Relaxed structures from a DFT study of Hf on Te's site in free-standing monolayer 2H-MoTe2

They can include metastable forms and reference structures, such as a clean host or a free molecule. Learned potentials proposed many of the starting structures, and made any amorphous part.

A slab (HfMo36Te71, charge +2), relaxed in r2SCAN+rVV10:
108
Lattice="21.2375 0 0 -10.6187 18.3922 0 0 0 20" pbc="T T F"
Te 0 2.051 8.038
Te -1.785 5.123 8.206
Te 1.786 5.124 8.205
Te -8.78 17.331 8.187
Te 8.781 17.331 8.188
Te 3.512 2.051 8.299
Te 17.727 2.051 8.3
Te 5.309 5.106 8.346
Te 15.929 5.106 8.347
Te -3.555 8.174 8.323
Te 0 8.184 8.319
Te 3.556 8.174 8.323
Te 7.088 8.168 8.35
Te -5.313 11.234 8.348
Te 5.314 11.234 8.348
Te 8.85 11.226 8.344
Te 12.388 11.226 8.343
Te -1.775 11.253 8.326
Te 1.776 11.253 8.326
Te -7.083 14.296 8.339
Te -3.538 14.309 8.338
Te 0.001 14.317 8.349
Te 3.539 14.309 8.338
Te 7.084 14.296 8.34
Te 10.619 14.285 8.294
Te -5.286 17.373 8.318
Te 5.287 17.374 8.319
Te 7.062 2.063 8.361
Te 10.619 2.058 8.377
Te 14.176 2.063 8.362
Te 8.848 5.108 8.369
Te 12.39 5.108 8.369
Te 10.619 8.163 8.358
Te 14.151 8.168 8.35
Te -1.769 17.388 8.36
Te 1.77 17.389 8.36
Mo 0.001 0.032 9.862
Mo -1.563 3.091 9.985
Mo 1.564 3.092 9.983
Mo 0.001 6.019 10.029
Mo 7.056 0.018 10.146
Mo 14.182 0.018 10.147
Mo 5.248 3.069 10.135
Mo 15.99 3.069 10.135
Mo -3.48 6.098 10.103
Mo 3.48 6.098 10.103
Mo -1.789 9.196 10.111
Mo 1.79 9.196 10.11
Mo 5.312 9.179 10.142
Mo 15.926 9.179 10.142
Mo -3.541 12.265 10.136
Mo 0 12.254 10.13
Mo 3.541 12.265 10.136
Mo 7.091 12.257 10.14
Mo 10.619 12.269 10.131
Mo 14.148 12.257 10.139
Mo -5.316 15.342 10.126
Mo -1.779 15.334 10.144
Mo 1.779 15.334 10.145
Mo 5.317 15.342 10.127
Mo 8.901 15.367 10.084
Mo 12.337 15.367 10.083
Mo -7.119 18.378 10.067
Mo 7.12 18.379 10.068
Mo 10.619 0.011 10.162
Mo 8.831 3.072 10.169
Mo 12.407 3.072 10.17
Mo 7.067 6.134 10.156
Mo 10.619 6.13 10.166
Mo 14.171 6.134 10.156
Mo 8.852 9.191 10.153
Mo 12.386 9.191 10.153
Hf 0.005 1.723 11.841
Te 0 8.113 11.846
Te 3.335 2.038 11.858
Te 17.903 2.039 11.858
Te 7.023 2.056 11.946
Te 14.214 2.056 11.947
Te -1.685 5.029 11.887
Te 1.685 5.029 11.887
Te 5.264 5.11 11.925
Te 15.974 5.11 11.926
Te -3.52 8.147 11.918
Te 3.52 8.147 11.918
Te -5.31 11.239 11.932
Te -1.768 11.229 11.924
Te 1.769 11.229 11.925
Te 5.311 11.239 11.932
Te 8.855 11.246 11.941
Te 12.384 11.246 11.941
Te -7.118 14.338 11.897
Te -3.555 14.311 11.934
Te 0 14.302 11.93
Te 3.556 14.311 11.934
Te 7.119 14.338 11.898
Te 10.619 14.323 11.911
Te -5.352 17.39 11.911
Te -1.786 17.379 11.944
Te 1.786 17.379 11.944
Te 5.353 17.39 11.912
Te -8.92 17.47 11.852
Te 8.922 17.471 11.853
Te 10.619 2.051 11.96
Te 8.836 5.114 11.962
Te 12.402 5.114 11.962
Te 7.075 8.176 11.953
Te 10.619 8.176 11.958
Te 14.164 8.176 11.953

A slab (HfMo36Te71, charge +2, net moment 2 μB), relaxed in r2SCAN+rVV10:
108
Lattice="21.2375 0 0 -10.6187 18.3922 0 0 0 20" pbc="T T F"
Te 0.001 2.044 8.029
Te 3.562 2.035 8.237
Te 17.672 2.033 8.236
Te -1.774 5.136 8.234
Te 1.774 5.133 8.237
Te -8.828 17.354 8.233
Te 8.827 17.353 8.236
Te 7.08 2.056 8.348
Te 14.155 2.056 8.348
Te 5.315 5.113 8.336
Te 15.921 5.112 8.336
Te -3.553 8.17 8.347
Te 0 8.195 8.323
Te 3.551 8.169 8.348
Te -1.776 11.242 8.347
Te 1.775 11.242 8.348
Te -7.09 14.296 8.346
Te -3.541 14.298 8.347
Te 3.539 14.298 8.348
Te 7.088 14.296 8.349
Te 10.618 14.297 8.335
Te -5.292 17.36 8.323
Te -1.765 17.374 8.348
Te 1.764 17.374 8.348
Te 5.29 17.36 8.324
Te 10.618 2.053 8.367
Te 8.852 5.115 8.365
Te 12.383 5.115 8.365
Te 7.086 8.174 8.365
Te 10.618 8.174 8.371
Te 14.15 8.174 8.365
Te -5.318 11.235 8.367
Te 5.316 11.235 8.368
Te 8.851 11.232 8.365
Te 12.384 11.232 8.365
Te -0.001 14.305 8.357
Mo 0.001 0.131 9.947
Mo -1.656 3.001 9.947
Mo 1.653 2.999 9.951
Mo 3.497 0.023 10.059
Mo 7.071 0.009 10.134
Mo 14.166 0.009 10.135
Mo 17.737 0.022 10.06
Mo 5.253 3.062 10.113
Mo 15.983 3.062 10.113
Mo -3.509 6.085 10.112
Mo -0.001 6.084 10.059
Mo 3.508 6.084 10.113
Mo -1.775 9.185 10.134
Mo 1.773 9.185 10.134
Mo -0.001 12.251 10.147
Mo -5.322 15.328 10.133
Mo -1.779 15.331 10.147
Mo 1.778 15.332 10.148
Mo 5.32 15.329 10.135
Mo -8.874 15.376 10.111
Mo 8.873 15.376 10.113
Mo 10.618 0.001 10.153
Mo 8.837 3.074 10.16
Mo 12.399 3.074 10.16
Mo 7.071 6.126 10.157
Mo 10.618 6.134 10.17
Mo 14.165 6.126 10.157
Mo 5.311 9.182 10.16
Mo 8.851 9.194 10.17
Mo 12.385 9.194 10.169
Mo 15.925 9.181 10.159
Mo -3.541 12.261 10.152
Mo 3.54 12.26 10.153
Mo 7.092 12.266 10.16
Mo 10.618 12.27 10.156
Mo 14.144 12.266 10.159
Hf -0.013 2.036 11.853
Te 3.393 2.035 11.863
Te 17.843 2.035 11.862
Te 7.032 2.05 11.929
Te 14.204 2.051 11.929
Te -1.69 4.987 11.862
Te 1.688 4.987 11.863
Te 5.279 5.091 11.927
Te 15.958 5.092 11.926
Te -3.523 8.13 11.928
Te -0.001 8.124 11.896
Te 3.521 8.13 11.929
Te -5.312 11.239 11.949
Te -1.771 11.225 11.943
Te 1.768 11.225 11.943
Te -7.109 14.342 11.928
Te -3.553 14.312 11.942
Te -0.001 14.305 11.938
Te 3.551 14.312 11.943
Te 7.108 14.341 11.928
Te 10.619 14.339 11.925
Te -5.354 17.395 11.896
Te -1.784 17.377 11.943
Te 1.781 17.377 11.943
Te 5.352 17.395 11.898
Te -8.915 17.5 11.862
Te 8.914 17.501 11.863
Te 10.618 2.045 11.951
Te 8.84 5.108 11.963
Te 12.396 5.109 11.963
Te 7.074 8.167 11.963
Te 10.618 8.174 11.971
Te 14.162 8.167 11.962
Te 5.31 11.238 11.951
Te 8.852 11.247 11.963
Te 12.384 11.247 11.962

A slab (HfMo36Te71), relaxed in r2SCAN+rVV10:
108
Lattice="21.2375 0 0 -10.6187 18.3922 0 0 0 20" pbc="T T F"
Te 3.605 2.022 8.123
Te 17.626 2.021 8.116
Te -1.785 5.184 8.116
Te 1.784 5.176 8.122
Te -8.794 17.321 8.118
Te 8.794 17.32 8.118
Te -3.552 8.199 8.247
Te -7.064 14.283 8.248
Te 7.102 2.042 8.252
Te 10.618 2.044 8.307
Te 14.132 2.041 8.251
Te 5.296 5.101 8.307
Te 8.849 5.109 8.277
Te 12.385 5.109 8.276
Te 15.939 5.101 8.306
Te 0 8.182 8.296
Te 3.55 8.195 8.251
Te 7.08 8.174 8.276
Te 10.617 8.173 8.309
Te 14.155 8.175 8.275
Te -5.31 11.24 8.304
Te -1.77 11.25 8.265
Te 1.77 11.249 8.266
Te 5.309 11.239 8.306
Te 8.848 11.237 8.276
Te 12.387 11.237 8.275
Te -3.531 14.301 8.265
Te 0 14.306 8.299
Te 3.532 14.3 8.267
Te 7.064 14.283 8.251
Te 10.617 14.319 8.307
Te -5.303 17.366 8.296
Te -1.762 17.366 8.266
Te 1.762 17.366 8.267
Te 5.304 17.367 8.3
Te -0.006 2.041 8.38
Mo 1.946 3.168 9.913
Mo 19.275 3.177 9.903
Mo 10.618 18.173 9.906
Mo 3.458 0.047 9.999
Mo 17.784 0.05 9.999
Mo 5.294 2.986 10.037
Mo 15.942 2.982 10.036
Mo -0.001 6.036 9.998
Mo -3.464 6.162 10.033
Mo 3.462 6.157 10.037
Mo -8.785 15.377 10.034
Mo 8.784 15.38 10.037
Mo 7.109 0.022 10.061
Mo 14.127 0.023 10.062
Mo 8.826 3.075 10.08
Mo 12.41 3.075 10.079
Mo 7.096 6.14 10.074
Mo 10.618 6.108 10.084
Mo 14.139 6.141 10.072
Mo -1.806 9.212 10.059
Mo 1.804 9.212 10.061
Mo 5.306 9.171 10.079
Mo 8.829 9.206 10.084
Mo 12.407 9.207 10.083
Mo 15.93 9.173 10.077
Mo 0 12.241 10.075
Mo 10.617 12.24 10.072
Mo -3.519 12.274 10.076
Mo 3.518 12.274 10.078
Mo 7.098 12.275 10.079
Mo 14.139 12.275 10.077
Mo -5.314 15.288 10.06
Mo -1.788 15.338 10.075
Mo 1.788 15.338 10.076
Mo 5.314 15.288 10.062
Mo 0 18.367 10.078
Hf -0.019 2.038 11.43
Te 3.463 2.035 11.841
Te 17.774 2.038 11.842
Te 1.723 5.047 11.841
Te -1.73 5.052 11.837
Te 5.269 5.086 11.796
Te 15.967 5.087 11.791
Te -0.002 8.126 11.785
Te 10.619 14.349 11.792
Te -8.879 17.434 11.838
Te -5.352 17.393 11.786
Te 5.353 17.396 11.785
Te 8.881 17.439 11.843
Te 7.059 2.04 11.873
Te 10.618 2.042 11.854
Te 14.176 2.041 11.874
Te 8.839 5.107 11.884
Te 12.397 5.107 11.884
Te -3.529 8.161 11.871
Te 3.527 8.159 11.873
Te 7.072 8.167 11.884
Te 10.618 8.174 11.861
Te 14.164 8.168 11.882
Te -5.309 11.24 11.852
Te -1.768 11.233 11.876
Te 1.767 11.232 11.878
Te 5.308 11.24 11.854
Te 8.851 11.247 11.884
Te 12.385 11.248 11.882
Te -7.086 14.321 11.872
Te -3.545 14.31 11.877
Te 0 14.305 11.851
Te 3.544 14.311 11.879
Te 7.086 14.321 11.874
Te -1.778 17.372 11.878
Te 1.777 17.372 11.879

A slab (HfMo36Te71), relaxed in r2SCAN+rVV10:
108
Lattice="21.2375 0 0 -10.6187 18.3922 0 0 0 20" pbc="T T F"
Te 0.356 1.956 7.549
Te -8.606 17.202 7.768
Te 17.453 2.03 7.887
Te 3.686 2.036 7.985
Te 10.613 14.315 8.034
Te -5.163 17.313 8.016
Te 5.186 17.315 7.997
Te 8.867 17.487 7.983
Te 7.113 2.064 8.146
Te -5.282 11.2 8.141
Te 12.372 11.226 8.133
Te -7.016 14.225 8.055
Te -3.472 14.244 8.114
Te 7.078 14.329 8.109
Te -1.716 17.348 8.119
Te 1.746 17.363 8.144
Te 10.603 2.061 8.157
Te 14.092 2.074 8.151
Te 5.243 5.132 8.208
Te 8.816 5.131 8.193
Te 12.371 5.138 8.212
Te 15.952 5.201 8.23
Te 7.031 8.17 8.222
Te 10.58 8.185 8.176
Te 14.139 8.181 8.202
Te -1.748 11.177 8.227
Te 1.762 11.175 8.237
Te 5.291 11.21 8.19
Te 8.82 11.244 8.157
Te 0.025 14.26 8.154
Te 3.532 14.269 8.162
Te -3.507 8.11 8.335
Te -0.046 8.091 8.289
Te 3.481 8.109 8.277
Te 1.621 5.026 8.42
Te -1.789 4.774 8.722
Mo 19.704 1.636 9.369
Mo 0.463 -0.002 9.515
Mo -6.99 18.337 9.737
Mo 17.49 0.011 9.756
Mo 1.787 2.609 9.78
Mo -8.814 15.347 9.776
Mo -5.269 15.304 9.849
Mo 8.9 15.429 9.808
Mo 10.614 0.011 9.943
Mo 5.29 3.041 9.929
Mo 15.847 3.152 9.933
Mo -7.071 12.25 9.904
Mo 7.07 12.305 9.942
Mo 10.615 12.323 9.898
Mo -1.741 15.313 9.928
Mo 1.768 15.323 9.946
Mo 5.32 15.379 9.901
Mo -3.502 18.364 9.889
Mo 3.547 18.374 9.909
Mo 8.85 3.07 9.967
Mo 12.345 3.061 9.973
Mo 7.043 6.11 10.005
Mo 10.58 6.158 9.987
Mo 14.141 6.152 10.016
Mo 5.276 9.194 10.026
Mo 8.829 9.215 9.979
Mo 12.346 9.215 9.966
Mo 15.888 9.237 9.998
Mo -3.543 12.25 9.959
Mo 0.001 12.266 10
Mo 3.553 12.254 9.985
Mo 3.518 6.066 10.07
Mo -1.743 9.204 10.1
Mo 1.735 9.159 10.071
Mo 17.607 6.126 10.194
Mo -0.105 6.263 10.262
Hf -0.715 3.579 11.084
Te 9.048 17.755 11.328
Te 17.865 2.168 11.446
Te -7.088 14.342 11.628
Te 10.638 14.432 11.627
Te -5.295 17.339 11.628
Te -8.777 17.427 11.565
Te 3.519 1.868 11.675
Te 7.062 2.001 11.714
Te 14.149 2.023 11.726
Te 8.857 11.31 11.724
Te 12.365 11.3 11.713
Te -3.545 14.324 11.706
Te 3.578 14.341 11.726
Te 7.159 14.436 11.664
Te -1.767 17.359 11.721
Te 1.78 17.379 11.723
Te 5.337 17.406 11.719
Te 10.599 2.03 11.771
Te 1.733 4.8 11.806
Te 5.305 5.032 11.807
Te 8.831 5.1 11.783
Te 12.339 5.111 11.774
Te 3.526 8.135 11.845
Te 7.07 8.177 11.789
Te 10.59 8.205 11.78
Te 14.105 8.216 11.785
Te -5.343 11.294 11.761
Te -1.786 11.305 11.813
Te 1.786 11.271 11.8
Te 5.335 11.278 11.781
Te 0.011 14.329 11.761
Te 15.813 5.077 11.875
Te -3.629 8.293 11.855
Te 0.015 8.301 11.994
Te -1.944 5.567 12.451

A slab (HfMo36Te71), relaxed in r2SCAN+rVV10:
108
Lattice="21.2375 0 0 -10.6187 18.3922 0 0 0 20" pbc="T T F"
Te -0.001 2.042 8.069
Te 3.579 2.014 8.205
Te 17.656 2.014 8.204
Te -1.766 5.156 8.205
Te 1.764 5.156 8.204
Te -8.805 17.348 8.204
Te 8.803 17.349 8.204
Te 7.082 2.046 8.321
Te 10.617 2.045 8.338
Te 14.153 2.046 8.32
Te 5.305 5.105 8.308
Te 8.848 5.108 8.338
Te 12.387 5.108 8.337
Te 15.93 5.105 8.308
Te -3.546 8.174 8.32
Te -0.001 8.208 8.289
Te 3.544 8.174 8.32
Te 7.079 8.172 8.337
Te 10.617 8.172 8.343
Te 14.156 8.172 8.337
Te -5.314 11.236 8.338
Te -1.775 11.246 8.324
Te 1.772 11.246 8.324
Te 5.311 11.236 8.338
Te 8.849 11.237 8.337
Te 12.386 11.237 8.337
Te -7.082 14.298 8.32
Te -3.535 14.296 8.324
Te -0.002 14.303 8.331
Te 3.532 14.296 8.324
Te 7.079 14.298 8.319
Te 10.618 14.308 8.308
Te -5.28 17.351 8.29
Te -1.762 17.367 8.324
Te 1.759 17.367 8.324
Te 5.278 17.351 8.289
Mo -0.001 0.058 9.918
Mo -1.72 3.033 9.918
Mo 1.717 3.035 9.918
Mo 3.536 -0.001 10.032
Mo 17.699 0 10.032
Mo -0.001 6.127 10.032
Mo 5.266 3.052 10.08
Mo 8.84 3.065 10.129
Mo 12.395 3.065 10.129
Mo 15.97 3.052 10.08
Mo -3.51 6.098 10.08
Mo 3.507 6.098 10.08
Mo 7.068 6.123 10.124
Mo 10.618 6.128 10.136
Mo 14.167 6.123 10.123
Mo -1.769 9.193 10.106
Mo 1.766 9.194 10.106
Mo 5.306 9.187 10.128
Mo 8.847 9.195 10.136
Mo 12.388 9.195 10.136
Mo 15.93 9.187 10.128
Mo -3.541 12.26 10.126
Mo -0.001 12.257 10.123
Mo 3.538 12.26 10.126
Mo 7.083 12.266 10.128
Mo 10.618 12.272 10.123
Mo 14.152 12.266 10.128
Mo -5.311 15.327 10.106
Mo -1.773 15.326 10.123
Mo 1.77 15.326 10.123
Mo 5.308 15.327 10.105
Mo -8.861 15.368 10.08
Mo 8.859 15.367 10.079
Mo -3.543 18.389 10.106
Mo -0.001 18.39 10.127
Mo 3.54 18.389 10.106
Hf 0 2.042 11.74
Te 3.408 2.028 11.824
Te 17.826 2.027 11.824
Te -1.693 5.001 11.823
Te 1.691 5.002 11.824
Te -8.903 17.489 11.824
Te 8.9 17.489 11.823
Te 7.033 2.044 11.896
Te 10.618 2.042 11.92
Te 14.202 2.044 11.895
Te 5.271 5.086 11.887
Te 8.836 5.104 11.924
Te 12.399 5.104 11.925
Te 15.964 5.086 11.887
Te -3.521 8.133 11.896
Te -0.001 8.139 11.874
Te 3.518 8.133 11.895
Te 7.069 8.164 11.924
Te 10.617 8.173 11.931
Te 14.165 8.164 11.924
Te -5.311 11.238 11.92
Te -1.77 11.227 11.914
Te 1.768 11.227 11.914
Te 5.309 11.238 11.92
Te 8.851 11.25 11.924
Te 12.384 11.25 11.924
Te -7.105 14.34 11.895
Te -3.55 14.309 11.914
Te -0.001 14.303 11.915
Te 3.547 14.309 11.914
Te 7.102 14.341 11.895
Te 10.617 14.346 11.886
Te -5.34 17.385 11.874
Te -1.781 17.373 11.915
Te 1.778 17.373 11.915
Te 5.337 17.385 11.873

A slab (HfMo36Te71, charge +1, net moment 1 μB), relaxed in r2SCAN+rVV10:
108
Lattice="21.2375 0 0 -10.6187 18.3922 0 0 0 20" pbc="T T F"
Te -0.001 2.044 8.046
Te -1.775 5.141 8.212
Te 1.772 5.136 8.217
Te -8.79 17.335 8.192
Te 8.788 17.335 8.194
Te 3.539 2.037 8.259
Te 17.693 2.035 8.256
Te 7.071 2.054 8.349
Te 14.164 2.055 8.349
Te 5.307 5.103 8.334
Te 15.927 5.104 8.332
Te -3.551 8.172 8.329
Te -0.001 8.199 8.303
Te 3.548 8.171 8.33
Te -5.314 11.233 8.347
Te -1.776 11.249 8.331
Te 1.773 11.249 8.332
Te 5.311 11.232 8.348
Te 8.848 11.226 8.346
Te 12.386 11.227 8.346
Te -7.083 14.294 8.334
Te -3.537 14.302 8.336
Te -0.001 14.311 8.345
Te 3.535 14.302 8.337
Te 7.081 14.294 8.335
Te 10.617 14.29 8.302
Te -5.283 17.363 8.307
Te 5.281 17.363 8.308
Te 10.617 2.052 8.367
Te 8.847 5.106 8.363
Te 12.387 5.106 8.363
Te 7.081 8.166 8.353
Te 10.617 8.164 8.359
Te 14.152 8.167 8.352
Te -1.766 17.379 8.35
Te 1.764 17.379 8.35
Mo 0 0.042 9.882
Mo 1.629 3.045 9.961
Mo -1.636 3.05 9.955
Mo -0.003 6.09 10.037
Mo 7.063 0.007 10.133
Mo 14.172 0.007 10.133
Mo 5.254 3.059 10.115
Mo 15.981 3.061 10.114
Mo -3.502 6.094 10.096
Mo 3.498 6.094 10.098
Mo 7.065 6.124 10.149
Mo 14.169 6.124 10.148
Mo -1.775 9.192 10.113
Mo 1.772 9.191 10.114
Mo 5.306 9.183 10.142
Mo 15.927 9.183 10.141
Mo -3.544 12.262 10.136
Mo -0.001 12.258 10.132
Mo 3.541 12.262 10.137
Mo 7.085 12.258 10.139
Mo 10.617 12.268 10.131
Mo 14.149 12.258 10.138
Mo -5.315 15.335 10.119
Mo -1.777 15.329 10.14
Mo 1.774 15.33 10.14
Mo 5.313 15.336 10.12
Mo 8.883 15.365 10.083
Mo 12.352 15.365 10.082
Mo -7.105 18.383 10.051
Mo 7.102 18.384 10.052
Mo 10.618 0.005 10.153
Mo 8.834 3.066 10.159
Mo 12.4 3.067 10.159
Mo 10.617 6.127 10.161
Mo 8.849 9.19 10.152
Mo 12.385 9.19 10.152
Hf -0.021 1.839 11.803
Te 3.371 2.029 11.847
Te 17.865 2.03 11.847
Te -8.916 17.479 11.837
Te 8.913 17.479 11.838
Te 7.025 2.048 11.929
Te 10.617 2.046 11.95
Te 14.209 2.049 11.928
Te -1.689 5.013 11.852
Te 1.684 5.013 11.854
Te 5.265 5.095 11.916
Te 15.969 5.096 11.915
Te -3.52 8.137 11.909
Te -0.002 8.129 11.872
Te 3.516 8.137 11.911
Te 7.069 8.168 11.946
Te 14.165 8.169 11.945
Te -5.312 11.237 11.932
Te -1.771 11.227 11.923
Te 1.768 11.227 11.923
Te 5.309 11.237 11.933
Te 8.852 11.246 11.938
Te 12.383 11.246 11.937
Te -7.115 14.339 11.897
Te -3.555 14.31 11.928
Te -0.001 14.302 11.929
Te 3.553 14.31 11.929
Te 7.112 14.338 11.898
Te 10.618 14.332 11.903
Te -5.351 17.387 11.896
Te -1.786 17.375 11.936
Te 1.783 17.375 11.936
Te 5.348 17.387 11.898
Te 8.834 5.107 11.953
Te 12.4 5.107 11.953
Te 10.617 8.173 11.953

A slab (HfMo36Te71, charge -1, net moment 1 μB), relaxed in r2SCAN+rVV10:
108
Lattice="21.2375 0 0 -10.6187 18.3922 0 0 0 20" pbc="T T F"
Te 0.35 1.961 7.595
Te -8.615 17.217 7.836
Te 17.426 2.043 7.919
Te 3.695 2.031 8.025
Te 5.175 17.311 8.027
Te 8.87 17.487 8.033
Te -7.013 14.234 8.103
Te 7.078 14.332 8.146
Te 10.619 14.322 8.083
Te -5.16 17.31 8.057
Te 7.122 2.059 8.181
Te 10.603 2.058 8.196
Te 14.077 2.07 8.177
Te 5.252 5.131 8.243
Te 8.819 5.131 8.234
Te 10.585 8.189 8.223
Te 14.144 8.191 8.247
Te -5.281 11.207 8.189
Te 5.292 11.214 8.232
Te 12.375 11.236 8.18
Te 8.824 11.251 8.204
Te -3.471 14.244 8.158
Te 0.021 14.256 8.195
Te 3.525 14.264 8.199
Te -1.717 17.344 8.16
Te 1.739 17.357 8.18
Te 12.37 5.137 8.25
Te 15.945 5.203 8.263
Te -0.05 8.083 8.336
Te 3.481 8.113 8.318
Te 7.034 8.174 8.262
Te -1.749 11.174 8.273
Te 1.758 11.174 8.274
Te 1.628 5.05 8.428
Te -3.508 8.117 8.359
Te -1.783 4.732 8.8
Mo 19.666 1.671 9.406
Mo 0.447 0.037 9.569
Mo 17.477 0.014 9.778
Mo 1.81 2.665 9.813
Mo -8.804 15.349 9.827
Mo 8.896 15.43 9.847
Mo -6.975 18.333 9.78
Mo 10.618 12.329 9.946
Mo -5.261 15.306 9.895
Mo 5.309 15.376 9.933
Mo -3.499 18.364 9.93
Mo 3.536 18.373 9.941
Mo 10.613 0.007 9.981
Mo 5.311 3.04 9.963
Mo 8.852 3.066 10.006
Mo 12.344 3.056 10.011
Mo 15.82 3.147 9.959
Mo 7.045 6.113 10.043
Mo 10.581 6.158 10.027
Mo -5.337 9.242 10.042
Mo 8.83 9.219 10.021
Mo 12.35 9.224 10.011
Mo -7.068 12.258 9.952
Mo -3.541 12.254 10.004
Mo 0.003 12.263 10.042
Mo 3.546 12.252 10.024
Mo 7.069 12.31 9.983
Mo -1.741 15.31 9.97
Mo 1.764 15.32 9.984
Mo 3.522 6.059 10.1
Mo 14.134 6.158 10.051
Mo -1.75 9.199 10.14
Mo 1.728 9.165 10.109
Mo 5.279 9.197 10.064
Mo 17.601 6.149 10.221
Mo -0.091 6.245 10.298
Hf -0.658 3.42 11.131
Te 9.032 17.766 11.361
Te 17.835 2.156 11.512
Te -8.774 17.439 11.603
Te 3.529 1.881 11.701
Te -7.083 14.348 11.677
Te 7.153 14.443 11.701
Te 10.635 14.443 11.671
Te -5.29 17.342 11.672
Te 5.332 17.409 11.745
Te 7.068 1.999 11.756
Te 10.6 2.028 11.808
Te 14.148 2.02 11.766
Te 1.728 4.823 11.838
Te 5.307 5.029 11.84
Te 8.831 5.099 11.82
Te 12.342 5.11 11.811
Te 7.07 8.178 11.828
Te 10.593 8.207 11.818
Te 14.111 8.218 11.823
Te -5.339 11.296 11.806
Te 1.784 11.266 11.843
Te 5.333 11.281 11.818
Te 8.856 11.315 11.766
Te 12.367 11.307 11.758
Te -3.541 14.325 11.752
Te 0.011 14.327 11.802
Te 3.575 14.341 11.763
Te -1.766 17.358 11.76
Te 1.779 17.377 11.759
Te 15.814 5.077 11.896
Te 3.525 8.13 11.874
Te -3.625 8.284 11.906
Te -1.784 11.297 11.853
Te 0.009 8.282 12.026
Te -1.931 5.506 12.405

A slab (HfMo36Te71, charge -1, net moment 3 μB), relaxed in r2SCAN+rVV10:
108
Lattice="21.2375 0 0 -10.6187 18.3922 0 0 0 20" pbc="T T F"
Te 0.328 2 7.612
Te -8.645 17.25 7.844
Te 17.383 2 7.871
Te 3.704 2.031 8.008
Te 5.148 17.281 7.999
Te 8.866 17.482 8.027
Te 14.004 2.015 8.079
Te -7.028 14.25 8.1
Te -3.486 14.251 8.146
Te 7.079 14.323 8.129
Te 10.622 14.321 8.077
Te -5.176 17.316 8.054
Te -1.734 17.342 8.142
Te 7.12 2.06 8.163
Te 10.588 2.057 8.189
Te 5.265 5.136 8.237
Te 8.829 5.134 8.219
Te 12.39 5.129 8.227
Te 7.05 8.175 8.248
Te 10.608 8.183 8.225
Te 14.171 8.181 8.239
Te -5.285 11.211 8.202
Te 5.3 11.209 8.221
Te 8.836 11.247 8.195
Te 12.38 11.233 8.169
Te 3.515 14.248 8.177
Te 0.005 14.254 8.179
Te 1.713 17.332 8.152
Te 16.019 5.177 8.34
Te -0.044 8.1 8.343
Te 3.493 8.121 8.31
Te -3.488 8.165 8.298
Te -1.746 11.189 8.266
Te 1.76 11.18 8.254
Te 1.654 5.08 8.384
Te -1.784 4.757 8.81
Mo 19.605 1.673 9.397
Mo 0.429 0.081 9.583
Mo 6.83 18.379 9.744
Mo 1.851 2.727 9.796
Mo -8.815 15.369 9.825
Mo 8.892 15.421 9.834
Mo -6.987 18.348 9.777
Mo 15.714 2.972 9.899
Mo -7.084 12.27 9.947
Mo 10.626 12.323 9.941
Mo -5.27 15.311 9.89
Mo 5.296 15.357 9.912
Mo -3.503 18.371 9.918
Mo 3.503 18.364 9.908
Mo 5.319 3.037 9.952
Mo 12.363 3.046 9.987
Mo 8.839 3.073 9.992
Mo 7.063 6.12 10.032
Mo 10.601 6.134 10.015
Mo 14.125 6.155 10.041
Mo -5.309 9.224 10.044
Mo 8.84 9.216 10.012
Mo 12.381 9.226 10.005
Mo 3.546 12.247 10.01
Mo -3.535 12.271 9.999
Mo 0.011 12.27 10.03
Mo 7.076 12.307 9.971
Mo -1.756 15.314 9.957
Mo 1.754 15.307 9.963
Mo -0.018 18.383 9.96
Mo 3.523 6.061 10.088
Mo -1.765 9.22 10.139
Mo 1.741 9.188 10.098
Mo 5.296 9.194 10.054
Mo -3.528 6.321 10.244
Mo -0.053 6.243 10.294
Hf -0.671 3.383 11.117
Te 9.002 17.763 11.343
Te 17.793 2.135 11.484
Te -8.789 17.461 11.606
Te 3.537 1.895 11.692
Te 7.07 2.003 11.749
Te -3.549 14.335 11.75
Te 3.567 14.333 11.747
Te -7.094 14.362 11.673
Te 7.145 14.439 11.687
Te 10.63 14.444 11.664
Te -5.297 17.352 11.663
Te -1.774 17.36 11.748
Te 1.764 17.36 11.737
Te 5.305 17.393 11.714
Te 10.598 2.025 11.776
Te 14.106 1.971 11.788
Te 1.734 4.824 11.832
Te 5.317 5.034 11.824
Te 15.888 5.024 11.787
Te 8.843 5.099 11.812
Te 12.364 5.09 11.805
Te 7.084 8.178 11.822
Te 10.613 8.196 11.8
Te 14.132 8.2 11.821
Te -5.344 11.307 11.788
Te -1.774 11.32 11.847
Te 1.79 11.276 11.838
Te 5.339 11.279 11.804
Te 8.862 11.311 11.757
Te 12.371 11.304 11.759
Te 0.003 14.331 11.787
Te 3.533 8.134 11.86
Te 0.025 8.3 12.006
Te -3.608 8.364 11.975
Te -1.879 5.526 12.388
